Relaxed surfaces of TlAgSc2Te4 (Cmcm)

Miller indices refer to the conventional cell with roughly a = 4.3 Å, b = 14.3 Å, c = 15.2 Å. A slab's termination, or an adsorbate's site, needn't be the most stable one. Unless it was free, the lattice is the bulk crystal's, which may come from another functional.

A (010) slab (4 Ag, 8 Sc, 16 Te and 4 Tl atoms), relaxed in r2SCAN:
32
Lattice="4.2572 0 0 0 15.4026 0 0 0 32.6849" pbc="T T F"
Tl 0 3.851 7.808
Te 2.129 1.363 9.098
Te 2.129 6.339 9.098
Ag 2.129 3.851 10.331
Sc 0 1.236 11.105
Sc 0 6.465 11.105
Te 0 3.851 12.186
Te 2.129 0.022 12.779
Te 2.129 7.68 12.779
Te 0 11.552 13.227
Sc 0 8.926 14.539
Sc 0 14.178 14.539
Tl 2.129 3.851 14.816
Ag 2.129 11.552 14.967
Te 0 1.541 16.166
Te 0 6.16 16.166
Te 2.129 9.242 16.519
Te 2.129 13.861 16.519
Ag 0 3.851 17.718
Tl 0 11.552 17.869
Sc 2.129 1.224 18.146
Sc 2.129 6.477 18.146
Te 2.129 3.851 19.458
Te 0 7.723 19.906
Te 0 15.381 19.906
Te 2.129 11.552 20.499
Sc 2.129 8.938 21.58
Sc 2.129 14.166 21.58
Ag 0 11.552 22.354
Te 0 9.064 23.587
Te 0 14.04 23.587
Tl 2.129 11.552 24.877

A (021) slab (8 Ag, 16 Sc, 32 Te and 8 Tl atoms), relaxed in r2SCAN with the first 22 atoms held:
64
Lattice="8.5145 0 0 2.1286 17.0074 0 0 0 27.9627" pbc="T T F"
Te 4.257 9.324 11.752
Te 8.514 9.324 11.752
Sc 4.257 6.341 11.85
Sc 8.514 6.341 11.85
Sc 4.257 14.872 11.908
Sc 8.514 14.872 11.908
Te 2.129 16.088 13.536
Te 6.386 16.088 13.536
Tl 2.129 1.812 13.871
Tl 6.386 1.812 13.871
Te 2.129 6.116 13.981
Te 6.386 6.116 13.981
Tl 2.129 10.42 14.092
Tl 6.386 10.42 14.092
Te 4.257 13.152 14.427
Te 8.514 13.152 14.427
Sc 4.257 5.891 16.113
Sc 8.514 5.891 16.113
Sc 2.129 14.368 16.055
Sc 6.386 14.368 16.055
Te 4.257 2.908 16.21
Te 8.514 2.908 16.21
Tl 8.514 6.224 7.389
Tl 4.257 7.918 7.543
Te 8.516 3.039 7.687
Te 2.15 10.483 7.892
Te 6.365 10.479 7.892
Te 4.239 16.816 9.614
Te 8.534 16.814 9.616
Sc 4.258 11.309 9.713
Sc 8.514 11.271 9.691
Sc 1.868 2.69 9.785
Sc 6.647 2.689 9.785
Te 2.127 5.952 9.853
Te 6.388 5.951 9.853
Ag 2.118 8.732 10.007
Ag 6.397 8.731 10.008
Te 2.117 13.074 10.812
Te 6.398 13.085 10.796
Ag 4.258 0.516 11.166
Ag 8.515 0.532 11.206
Te 4.258 3.303 11.352
Te 8.515 3.307 11.815
Te 8.514 8.925 16.147
Te 4.257 8.929 16.611
Ag 4.257 11.717 16.797
Ag 8.514 11.7 16.757
Te 4.246 16.155 17.167
Te 8.526 16.166 17.151
Ag 2.118 3.501 17.955
Ag 6.397 3.5 17.956
Te 2.127 6.282 18.11
Te 6.388 6.281 18.11
Sc 4.257 0.923 18.25
Sc 1.867 9.544 18.178
Sc 6.646 9.543 18.178
Sc 8.515 0.961 18.272
Te 2.109 12.426 18.347
Te 6.404 12.424 18.349
Te 6.364 1.749 20.07
Te 2.15 1.753 20.071
Te 8.513 9.193 20.276
Tl 4.257 4.314 20.419
Tl 8.515 6.008 20.574
